Relaxed point defects in P4O3S6 (P21/m)

Each is one defect in a periodic cell, named by the atoms that it adds and removes. Nearby atoms may have rearranged, and its site needn't be the most stable one. Unless it was free, the lattice is the bulk crystal's, which may come from another functional.

Cr in place of one P atom (CrO18P23S36, charge -3, atomic moments summing to 2.2 μB), loosely relaxed in HSE06:
78
Lattice="8.2711 0 -6.7553 0 12.1715 0 11.3889 0 6.9545" pbc="T T T"
S 7.484 3.163 -5.957
S 6.652 6.4 -5.399
S 6.621 12.072 -5.148
P 8.974 3.331 -4.768
S 10.334 10.699 -4.656
S 10.171 7.353 -4.489
P 5.642 7.738 -4.537
P 5.609 10.661 -4.413
P 12.21 7.479 -4.298
O 9.124 1.966 -3.922
Cr 12.235 3.8 -3.73
O 8.675 4.387 -3.575
P 9.448 9.119 -3.561
P 5.384 3.079 -3.24
O 5.937 7.898 -2.987
O 12.642 10.267 -2.952
O 5.881 10.381 -2.875
O 12.57 7.793 -2.778
S 11.741 1.679 -2.622
P 9.748 1.655 -2.465
S 4.58 4.781 -2.258
S 4.581 1.43 -2.174
P 9.239 4.509 -2.067
P 15.864 4.435 -2.002
S 11.153 5.088 -2.026
P 5.696 9.089 -1.883
P 12.3 9.109 -1.894
P 15.818 1.511 -1.829
O 2.226 3.122 -1.753
S 8.92 0.115 -1.7
O 9.23 2.953 -1.659
S 10.274 9.129 -1.616
S 16.845 9.155 -1.484
O 15.569 3.016 -1.303
S 3.842 9.007 -1.288
S 14.89 5.852 -1.23
S 8.031 5.545 -1.02
S 14.958 0.167 -0.837
S 7.114 9.072 -0.61
S 13.337 9.169 -0.338
S 12.777 2.976 0.58
S 2.389 3.849 1.146
S 5.5 2.864 1.304
S 5.11 11.658 1.322
S 8.834 2.518 1.367
S 11.292 6.255 1.472
S 11.371 11.954 1.46
O 10.669 9.115 1.738
S 15.873 3.024 1.802
S 4.934 6.002 1.779
O 4.352 8.86 1.778
O 17.346 9.228 1.891
P 13.841 3.016 2.12
S 15.008 7.521 2.126
P 4.082 10.39 2.224
P 7.177 2.784 2.296
P 10.403 7.648 2.342
P 10.436 10.592 2.33
S 8.392 10.826 2.337
S 14.963 10.841 2.267
S 8.358 7.447 2.353
O 13.571 1.797 3.141
O 13.568 4.298 3.054
O 7.205 4.117 3.239
P 14.111 9.129 3.154
O 6.986 1.648 3.444
P 7.644 9.148 3.376
P 10.302 2.95 3.792
O 10.807 7.89 3.88
O 10.839 10.364 3.87
P 13.929 4.572 4.592
P 13.93 1.64 4.699
S 9.623 4.666 4.819
S 9.589 1.303 4.904
P 10.588 9.134 4.868
S 12.985 6.001 5.346
S 13.004 0.277 5.592
S 11.683 9.145 6.383
